Relaxed structures from a DFT study of the Σ29 (423)[11-2] symmetric tilt grain boundary in diamond-cubic C

They can include metastable forms and reference structures, such as a clean host or a free molecule. Learned potentials proposed many of the starting structures, and made any amorphous part.

One form of the boundary (C126), relaxed in r2SCAN:
126
Lattice="4.3601 0 0 1.4534 7.8267 0 0 0 21.1126" pbc="T T T"
C 3.141 6.983 0.068
C 0.958 0.5 0.274
C 5.343 5.779 0.398
C 4.608 7.12 0.555
C 3.156 4.562 0.756
C 2.426 5.909 0.912
C 0.969 3.352 1.107
C 4.614 4.704 1.247
C 3.158 2.132 1.409
C 2.428 3.487 1.587
C 0.958 0.902 1.756
C 4.596 2.258 1.925
C 4.609 7.528 2.056
C 2.421 1.05 2.207
C 2.428 6.315 2.417
C 1.696 7.65 2.598
C 4.618 5.111 2.734
C 3.89 6.463 2.888
C 2.425 3.895 3.076
C 1.704 5.242 3.263
C 4.592 2.659 3.411
C 3.898 4.03 3.553
C 2.412 1.45 3.655
C 1.674 2.802 3.874
C 0.245 0.234 4.127
C 3.849 1.537 4.228
C 3.896 6.877 4.359
C 1.714 0.434 4.529
C 1.713 5.651 4.807
C 3.908 4.43 5.032
C 5.325 6.972 4.987
C 3.196 5.807 5.196
C 1.66 3.255 5.337
C 1 4.535 5.623
C 3.421 1.819 5.656
C 3.117 3.339 5.696
C 2.048 1.07 5.912
C 1.26 2.242 6.477
C 3.556 6.345 6.528
C 4.936 7.032 6.552
C 3.683 7.811 6.853
C 4.199 1.989 7.003
C 3.37 3.269 7.149
C 1.173 4.414 7.32
C 1.943 3.063 7.568
C 3.38 5.623 7.793
C 4.109 4.305 7.886
C 5.52 6.76 7.984
C 1.909 5.46 8.153
C 1.975 0.109 8.339
C 4.138 1.379 8.541
C 0.481 0.033 8.743
C 4.12 6.622 8.655
C 1.919 2.595 8.993
C 2.677 1.247 9.093
C 4.116 3.825 9.347
C 0.474 2.457 9.456
C 1.918 5.022 9.661
C 2.655 3.674 9.828
C 4.123 6.227 10.064
C 4.844 4.88 10.195
C 1.931 7.456 10.285
C 2.652 6.099 10.489
C 2.673 0.844 10.624
C 4.855 7.327 10.83
C 0.471 2.047 10.954
C 1.205 0.707 11.111
C 2.657 3.264 11.313
C 3.387 1.918 11.468
C 4.845 4.474 11.663
C 1.2 3.122 11.803
C 2.656 5.694 11.966
C 3.386 4.339 12.143
C 4.855 6.924 12.313
C 1.218 5.568 12.481
C 1.204 0.299 12.612
C 3.393 6.777 12.763
C 3.386 1.511 12.973
C 4.118 0.177 13.154
C 1.195 2.716 13.29
C 1.924 1.364 13.445
C 3.388 3.932 13.632
C 4.11 2.585 13.819
C 1.222 5.168 13.967
C 1.916 3.797 14.11
C 3.402 6.377 14.211
C 4.14 5.025 14.431
C 5.568 7.592 14.683
C 1.964 6.289 14.785
C 1.918 0.95 14.915
C 4.099 7.393 15.085
C 4.101 2.176 15.363
C 0.489 0.854 15.543
C 1.905 3.397 15.588
C 2.618 2.02 15.753
C 4.154 4.572 15.893
C 4.814 3.291 16.179
C 2.392 6.008 16.212
C 2.696 4.488 16.252
C 3.766 6.757 16.468
C 4.553 5.585 17.033
C 0.877 0.795 17.108
C 2.257 1.482 17.084
C 2.13 0.016 17.409
C 1.615 5.838 17.56
C 2.443 4.558 17.705
C 4.641 3.413 17.876
C 3.87 4.764 18.125
C 2.434 2.203 18.349
C 1.705 3.522 18.443
C 0.293 1.067 18.54
C 3.905 2.367 18.709
C 3.839 7.718 18.895
C 1.675 6.447 19.097
C 1.694 1.205 19.211
C 5.333 7.794 19.299
C 3.894 5.231 19.549
C 3.137 6.58 19.649
C 1.697 4.002 19.903
C 5.34 5.37 20.012
C 3.895 2.805 20.218
C 3.159 4.153 20.384
C 1.691 1.599 20.621
C 3.882 0.371 20.842
C 0.97 2.947 20.751
C 3.162 1.727 21.045

One form of the boundary (C244), relaxed in r2SCAN:
244
Lattice="8.7203 0 0 -2.9068 7.8267 0 0 0 20.4454" pbc="T T T"
C 2.358 1.587 0.042
C 6.73 1.592 0.031
C 6.011 2.952 0.145
C 1.624 2.933 0.194
C 0.183 0.37 0.394
C 4.551 0.369 0.369
C -0.539 1.725 0.549
C 3.821 1.723 0.49
C -0.556 6.988 0.74
C 3.823 6.977 0.704
C 1.63 0.51 0.903
C 6.01 0.493 0.865
C 1.639 5.773 1.037
C 5.991 5.77 1.015
C 0.916 7.128 1.203
C 5.276 7.121 1.205
C 3.817 4.563 1.31
C -0.553 4.561 1.371
C 3.08 5.903 1.532
C 6.02 3.353 1.627
C -1.299 5.9 1.561
C 1.625 3.34 1.673
C 5.267 4.69 1.824
C 3.827 2.128 1.948
C 0.902 4.691 1.861
C -0.526 2.137 2.035
C 3.079 3.472 2.095
C -1.244 3.493 2.183
C 1.637 0.924 2.413
C 6.02 0.9 2.353
C 5.304 2.249 2.391
C 0.916 2.278 2.563
C 0.914 7.539 2.68
C 5.275 7.527 2.691
C 3.116 1.078 2.83
C 7.491 1.061 2.859
C -1.325 6.299 3.103
C 3.062 6.301 3.055
C 2.355 7.645 3.247
C 5.241 5.074 3.332
C -2.023 7.65 3.283
C 0.906 5.102 3.36
C 3.076 3.861 3.525
C 4.53 6.442 3.49
C 0.174 6.461 3.481
C -1.231 3.903 3.685
C 5.342 2.66 3.776
C 6.64 5.148 3.939
C 2.342 5.178 3.863
C 4.502 3.934 4.001
C 0.954 2.725 4.118
C 3.173 1.548 4.298
C 0.218 4.08 4.271
C 7.53 1.526 4.355
C 6.8 2.823 4.401
C 2.431 2.859 4.462
C 4.687 1.693 4.704
C 0.889 0.29 4.838
C 5.32 0.332 4.793
C 4.446 6.946 4.83
C 0.062 6.975 4.806
C 0.27 1.663 4.985
C 2.53 0.476 5.107
C 6.838 0.471 5.12
C 4.263 3.839 5.492
C 2.128 5.014 5.513
C 6.359 4.92 5.592
C 2.802 3.652 5.749
C 5.028 2.61 5.834
C 6.51 3.336 5.784
C 0.617 4.82 5.844
C -0.105 6.141 5.964
C 4.248 6.203 6.057
C 4.938 4.912 6.191
C -2.31 7.335 6.281
C 2.031 7.406 6.292
C -1.592 5.964 6.414
C 2.762 6.063 6.422
C 2.706 0.636 6.643
C 7.043 0.639 6.663
C 0.489 1.848 6.812
C 0.589 7.178 6.862
C 4.952 7.205 6.901
C 1.269 0.547 7.142
C 4.898 1.963 7.113
C 5.625 0.588 7.2
C 2.704 3.139 7.206
C 7.027 3.082 7.23
C 3.425 1.788 7.427
C 7.784 1.762 7.373
C 0.533 4.318 7.439
C 1.241 2.985 7.624
C 4.929 4.4 7.667
C 5.626 3.013 7.9
C -1.621 5.563 7.914
C 2.725 5.586 7.919
C -0.917 4.197 7.993
C 3.447 4.233 8.085
C 0.567 6.769 8.299
C 4.934 6.788 8.336
C 1.27 5.412 8.376
C 5.655 5.443 8.479
C 1.263 0.162 8.622
C 5.627 0.168 8.655
C -0.903 6.637 8.766
C 3.459 6.651 8.79
C 3.427 1.381 8.935
C 7.807 1.376 8.921
C 4.172 0.031 9.125
C 8.54 0.036 9.138
C 1.253 2.587 9.194
C 5.634 2.605 9.33
C 1.985 1.25 9.426
C 6.364 1.249 9.467
C -0.91 3.8 9.535
C 3.445 3.813 9.577
C -0.186 2.459 9.721
C 4.167 2.462 9.772
C 1.262 5.005 9.873
C 5.647 5.027 9.944
C 1.987 3.664 10.037
C 6.369 3.674 10.109
C -0.916 6.235 10.254
C 3.455 6.239 10.265
C -0.197 4.875 10.368
C 4.189 4.894 10.416
C 1.262 7.458 10.592
C 5.63 7.457 10.616
C 1.993 6.103 10.713
C 6.353 6.102 10.771
C 1.99 0.85 10.926
C 6.37 0.838 10.963
C -0.197 7.334 11.088
C 4.183 7.317 11.126
C -0.178 2.056 11.238
C 4.174 2.054 11.259
C 0.537 0.706 11.428
C 4.898 0.699 11.425
C 1.997 3.263 11.533
C 6.366 3.265 11.593
C 2.734 1.924 11.754
C 7.113 1.927 11.784
C -0.206 4.474 11.85
C 4.188 4.487 11.896
C 0.547 3.136 12.046
C 4.912 3.135 12.083
C 1.986 5.698 12.171
C 2.734 4.355 12.318
C 6.339 5.69 12.258
C 7.058 4.334 12.406
C 0.509 5.578 12.614
C -0.206 6.927 12.575
C 4.177 6.903 12.636
C 4.898 5.548 12.786
C 0.539 0.3 12.914
C 4.9 0.287 12.903
C 2.697 6.749 13.053
C -1.678 6.765 13.081
C 2.751 1.526 13.278
C 7.139 1.528 13.326
C 3.459 0.181 13.469
C 7.837 0.176 13.506
C 4.908 2.725 13.583
C 0.573 2.753 13.555
C 1.284 1.385 13.713
C 5.64 1.365 13.704
C 2.737 3.966 13.748
C 7.044 3.924 13.908
C 0.472 5.167 13.998
C 3.471 2.648 14.086
C -0.827 2.678 14.161
C 1.311 3.892 14.224
C 4.859 5.102 14.34
C 5.596 3.747 14.494
C 2.64 6.279 14.521
C -0.986 5.004 14.624
C -1.717 6.301 14.578
C 3.382 4.968 14.685
C 1.126 6.134 14.927
C 5.752 0.852 15.028
C 0.494 7.495 15.016
C 1.368 0.881 15.053
C 4.924 7.537 15.061
C 5.543 6.164 15.208
C -1.025 7.356 15.343
C 3.284 7.35 15.329
C 3.686 2.813 15.735
C 1.55 3.988 15.715
C -0.545 2.907 15.815
C 3.011 4.175 15.972
C -0.696 4.491 16.006
C 5.196 3.007 16.067
C 0.786 5.216 16.057
C 5.918 1.686 16.187
C 1.566 1.624 16.28
C 0.876 2.915 16.414
C 3.783 0.421 16.515
C 8.124 0.492 16.504
C 3.051 1.764 16.645
C 7.406 1.863 16.636
C -1.229 7.187 16.886
C 3.107 7.191 16.866
C 5.324 5.979 17.035
C 0.862 0.621 17.124
C 5.225 0.649 17.085
C 0.915 5.864 17.335
C 3.109 4.687 17.429
C 0.188 7.238 17.423
C 4.545 7.28 17.365
C -1.213 4.745 17.453
C 2.389 6.039 17.649
C -1.97 6.064 17.596
C 5.281 3.509 17.662
C 4.573 4.841 17.847
C 0.884 3.427 17.89
C 3.089 2.241 18.142
C 7.435 2.264 18.137
C 0.188 4.814 18.122
C 6.73 3.63 18.216
C 2.366 3.594 18.307
C 5.247 1.058 18.522
C 0.879 1.039 18.559
C 4.544 2.414 18.598
C 0.158 2.384 18.701
C 4.55 7.664 18.844
C 0.187 7.659 18.877
C 2.355 1.176 19.013
C 6.717 1.19 18.989
C -1.993 6.451 19.143
C 2.387 6.446 19.158
C 1.641 7.796 19.348
C 4.561 5.24 19.416
C -2.727 7.79 19.36
C 0.18 5.221 19.553
C 3.829 6.577 19.648
C -0.551 6.578 19.69
C 2.368 4.013 19.8
C 6.723 4.027 19.758
C 6 5.368 19.944
C 1.646 5.364 19.994
C 4.552 2.821 20.095
C 0.167 2.799 20.167
C -0.555 4.153 20.332
C 3.826 4.163 20.26

One form of the boundary (C120), relaxed in r2SCAN:
120
Lattice="4.3601 0 0 1.4534 7.8267 0 0 0 20.1076" pbc="T T T"
C 2.396 0.821 0.106
C 2.419 6.1 0.284
C 1.697 7.445 0.424
C 4.584 4.883 0.676
C 3.861 6.236 0.821
C 2.4 3.67 0.932
C 1.705 5.036 1.124
C 4.535 2.426 1.316
C 3.821 3.779 1.514
C 2.393 1.217 1.583
C 1.667 2.578 1.698
C 0.253 0.018 1.887
C 3.813 1.288 2.131
C 3.884 6.668 2.346
C 1.695 0.194 2.478
C 1.733 5.482 2.619
C 5.379 6.801 2.742
C 1.505 3.064 3.007
C 3.832 4.234 3.036
C 3.196 5.599 3.225
C 1.026 4.39 3.324
C 3.567 1.06 3.725
C 1.992 0.881 4.024
C 5.527 7.535 3.992
C 1.317 2.218 4.142
C 3.474 3.417 4.449
C 4.195 2.093 4.586
C 1.202 4.503 4.825
C 2.019 3.225 5.032
C 3.37 5.735 4.966
C 4.134 4.433 5.316
C 5.579 7.01 5.346
C 1.94 5.645 5.506
C 1.949 0.372 5.608
C 4.103 6.858 5.785
C 4.155 1.619 6.054
C 0.509 0.259 6.179
C 1.988 2.805 6.448
C 2.694 1.453 6.523
C 4.132 4.032 6.767
C 0.513 2.681 6.913
C 1.954 5.249 7.032
C 2.686 3.894 7.252
C 4.124 6.455 7.329
C 4.866 5.117 7.547
C 1.964 7.678 7.676
C 2.684 6.327 7.844
C 2.684 1.045 8.013
C 4.864 7.531 8.16
C 0.505 2.273 8.386
C 1.233 0.925 8.524
C 2.681 3.49 8.715
C 3.402 2.134 8.857
C 4.873 4.709 9.044
C 1.233 3.355 9.225
C 2.692 5.923 9.339
C 3.41 4.565 9.519
C 4.867 7.13 9.654
C 1.256 5.794 9.853
C 1.227 0.521 10.014
C 3.418 7.006 10.159
C 3.394 1.726 10.338
C 4.116 0.381 10.478
C 1.23 2.944 10.73
C 1.953 1.591 10.875
C 3.414 4.156 10.986
C 4.108 2.79 11.178
C 1.278 5.4 11.37
C 1.992 4.048 11.567
C 3.421 6.61 11.637
C 4.146 5.249 11.752
C 5.56 7.809 11.941
C 2 6.539 12.184
C 1.929 1.159 12.4
C 4.118 7.633 12.532
C 4.08 2.345 12.673
C 0.434 1.026 12.796
C 1.981 3.593 13.09
C 4.308 4.763 13.061
C 2.617 2.227 13.278
C 4.788 3.437 13.377
C 2.247 6.767 13.779
C 0.286 0.292 14.046
C 3.822 6.946 14.078
C 4.496 5.609 14.196
C 2.34 4.41 14.502
C 1.619 5.734 14.64
C 4.611 3.324 14.878
C 2.444 2.092 15.02
C 3.795 4.602 15.086
C 0.235 0.817 15.4
C 1.68 3.394 15.37
C 3.874 2.182 15.56
C 3.864 7.455 15.662
C 1.71 0.969 15.839
C 1.658 6.208 16.108
C 5.305 7.567 16.232
C 3.825 5.022 16.502
C 3.12 6.374 16.577
C 1.682 3.795 16.821
C 5.3 5.146 16.966
C 3.86 2.578 17.086
C 3.128 3.932 17.306
C 1.689 1.372 17.382
C 0.947 2.71 17.601
C 3.849 0.149 17.729
C 3.129 1.5 17.898
C 3.129 6.781 18.067
C 0.95 0.295 18.214
C 5.309 5.554 18.44
C 4.581 6.902 18.578
C 3.133 4.336 18.769
C 2.411 5.692 18.911
C 0.94 3.118 19.098
C 4.581 4.472 19.279
C 3.121 1.904 19.393
C 2.403 3.262 19.572
C 0.947 0.696 19.707
C 4.558 2.033 19.907
C 4.586 7.306 20.067

One form of the boundary (C118), relaxed in r2SCAN:
118
Lattice="4.3601 0 0 1.4534 7.8267 0 0 0 19.8423" pbc="T T T"
C 3.215 0.904 0.125
C 2.479 2.259 0.26
C 2.487 7.513 0.476
C 0.306 1.031 0.638
C 4.659 6.3 0.77
C 3.958 7.664 0.964
C 2.47 5.092 1.1
C 1.743 6.429 1.28
C 4.636 3.864 1.455
C 3.936 5.23 1.597
C 2.469 2.658 1.708
C 1.716 4.009 1.915
C 0.318 1.435 2.14
C 3.898 2.73 2.29
C 2.521 0.261 2.474
C 1.77 1.646 2.567
C 1.757 6.83 2.77
C 4.027 0.354 3.03
C 3.937 5.632 3.088
C 3.213 6.992 3.218
C 1.681 4.472 3.382
C 3.436 2.975 3.744
C 5.384 5.76 3.651
C 3.133 4.53 3.751
C 2.026 2.266 3.967
C 1.254 3.479 4.519
C 0.249 0.5 4.611
C 3.033 7.569 4.569
C 1.654 1.194 4.88
C 4.189 3.202 5.077
C 3.354 4.483 5.207
C 1.148 5.652 5.391
C 1.919 4.295 5.621
C 3.304 6.844 5.845
C 4.07 5.539 5.924
C 4.081 0.18 6.085
C 1.863 6.668 6.297
C 1.856 1.331 6.399
C 2.62 0.045 6.631
C 4.089 2.598 6.628
C 0.418 1.252 6.912
C 1.871 3.824 7.047
C 2.61 2.472 7.132
C 4.068 5.059 7.404
C 4.785 3.689 7.523
C 1.866 6.239 7.754
C 2.607 4.897 7.89
C 4.075 7.464 8.096
C 4.791 6.112 8.257
C 0.418 0.857 8.397
C 2.603 7.331 8.565
C 2.613 2.064 8.682
C 3.331 0.72 8.904
C 4.787 3.278 9.03
C 1.157 1.933 9.196
C 2.612 4.49 9.363
C 3.336 3.142 9.523
C 4.791 5.709 9.723
C 1.167 4.364 9.874
C 2.598 6.923 10.046
C 3.335 5.568 10.182
C 3.326 0.313 10.397
C 5.508 6.796 10.559
C 1.155 1.526 10.691
C 1.855 0.162 10.885
C 3.343 2.735 11.022
C 4.07 1.398 11.201
C 1.177 3.963 11.376
C 1.878 2.597 11.518
C 3.345 5.169 11.629
C 4.097 3.817 11.836
C 5.496 6.392 12.061
C 1.916 5.097 12.211
C 3.292 7.566 12.396
C 4.043 6.181 12.488
C 4.056 0.997 12.691
C 1.877 2.194 13.009
C 1.787 7.473 12.951
C 2.601 0.835 13.139
C 4.132 3.355 13.303
C 0.43 2.067 13.572
C 2.681 3.297 13.672
C 2.377 4.851 13.665
C 3.787 5.561 13.888
C 4.56 4.348 14.44
C 2.781 0.258 14.49
C 5.565 7.327 14.532
C 4.159 6.633 14.801
C 1.624 4.624 14.999
C 2.46 3.344 15.128
C 4.666 2.175 15.312
C 3.895 3.532 15.542
C 2.51 0.983 15.766
C 1.743 2.287 15.845
C 1.732 7.647 16.006
C 3.951 1.159 16.218
C 3.958 6.496 16.32
C 1.725 5.229 16.549
C 3.194 7.782 16.552
C 5.395 6.575 16.833
C 3.942 4.003 16.968
C 3.203 5.354 17.053
C 1.745 2.768 17.325
C 1.028 4.138 17.444
C 3.948 1.587 17.675
C 3.206 2.93 17.811
C 1.739 0.363 18.017
C 1.023 1.714 18.178
C 5.396 6.97 18.318
C 3.211 0.496 18.486
C 3.2 5.762 18.603
C 2.483 7.107 18.826
C 1.026 4.548 18.951
C 4.656 5.894 19.118
C 3.202 3.336 19.284
C 2.477 4.685 19.444
C 1.022 2.117 19.644
C 4.647 3.463 19.796

The cleaved cell (C126, net moment 2 μB), relaxed in r2SCAN with forces of up to 0.24 eV/Å left:
126
Lattice="4.3601 0 0 1.4534 7.8267 0 0 0 34.1126" pbc="T T F"
C 3.553 3.105 6.871
C 3.523 5.788 6.911
C 2.12 5.88 6.859
C 1.337 7.086 6.956
C 2.229 3.325 7.134
C 4.218 7.021 7.053
C 0.563 0.458 7.306
C 4.284 4.426 7.291
C 1.496 4.643 7.341
C 1.975 0.348 7.455
C 4.062 1.714 7.799
C 2.675 1.303 8.391
C 1.921 2.604 8.402
C 0.468 2.517 8.849
C 4.094 3.885 8.806
C 1.85 4.909 9.05
C 2.645 3.652 9.287
C 4.103 6.174 9.527
C 4.814 4.878 9.627
C 2.629 6.074 9.773
C 1.916 7.378 9.801
C 2.66 0.811 9.956
C 4.83 7.298 10.159
C 0.455 2.022 10.33
C 1.192 0.67 10.468
C 2.646 3.22 10.734
C 3.372 1.875 10.842
C 4.826 4.436 11.087
C 1.184 3.082 11.206
C 2.636 5.643 11.35
C 3.369 4.298 11.555
C 4.829 6.888 11.702
C 1.199 5.534 11.873
C 1.194 0.269 12
C 3.371 6.741 12.139
C 3.37 1.469 12.356
C 4.101 0.141 12.534
C 1.178 2.677 12.688
C 1.909 1.327 12.836
C 3.37 3.894 13.036
C 4.092 2.545 13.211
C 1.206 5.134 13.364
C 1.897 3.761 13.507
C 3.382 6.34 13.598
C 4.122 4.99 13.826
C 5.552 7.556 14.071
C 1.946 6.254 14.176
C 1.902 0.913 14.306
C 4.082 7.357 14.472
C 4.083 2.138 14.755
C 0.471 0.817 14.933
C 1.887 3.361 14.983
C 2.6 1.983 15.145
C 4.136 4.537 15.287
C 4.796 3.255 15.572
C 2.678 4.453 15.646
C 2.375 5.973 15.604
C 3.749 6.721 15.858
C 4.536 5.549 16.426
C 0.859 0.758 16.499
C 2.239 1.445 16.476
C 3.566 7.807 16.8
C 1.597 5.803 16.953
C 2.425 4.523 17.099
C 4.623 3.377 17.268
C 3.853 4.728 17.517
C 2.416 2.167 17.741
C 1.687 3.486 17.835
C 0.275 1.03 17.931
C 3.887 2.331 18.101
C 3.821 7.681 18.286
C 1.658 6.41 18.491
C 1.676 1.168 18.602
C 5.315 7.756 18.69
C 3.878 5.194 18.942
C 3.12 6.543 19.041
C 1.681 3.965 19.297
C 5.323 5.33 19.407
C 3.879 2.768 19.61
C 3.144 4.116 19.776
C 1.673 1.562 20.012
C 0.954 2.91 20.146
C 3.865 0.331 20.232
C 3.145 1.687 20.433
C 3.124 6.944 20.571
C 0.94 0.462 20.775
C 5.327 5.739 20.909
C 4.592 7.076 21.059
C 3.144 4.525 21.262
C 2.412 5.872 21.416
C 0.953 3.316 21.619
C 4.597 4.664 21.766
C 3.141 2.09 21.91
C 2.422 3.45 22.085
C 0.938 0.863 22.256
C 4.573 2.221 22.427
C 4.593 7.481 22.559
C 2.404 0.99 22.695
C 2.414 6.278 22.921
C 1.678 7.619 23.099
C 4.603 5.07 23.27
C 3.872 6.42 23.405
C 2.42 3.853 23.598
C 1.706 5.202 23.762
C 4.576 2.635 23.942
C 2.385 1.408 24.139
C 3.883 3.988 24.113
C 1.677 2.718 24.224
C 0.218 0.221 24.635
C 3.789 1.538 24.732
C 3.879 6.847 24.88
C 1.682 0.407 25.039
C 1.75 5.615 25.29
C 5.334 6.945 25.45
C 3.957 4.41 25.643
C 3.201 5.785 25.766
C 1.077 4.526 26.042
C 3.313 1.854 26.132
C 1.995 1.157 26.49
C 3.263 3.398 26.531
C 1.801 3.595 26.742
C 4.909 7.048 26.921
C 1.129 2.329 27.007
C 4.159 2.374 27.141
C 3.581 6.383 27.125
C 3.81 7.772 27.254
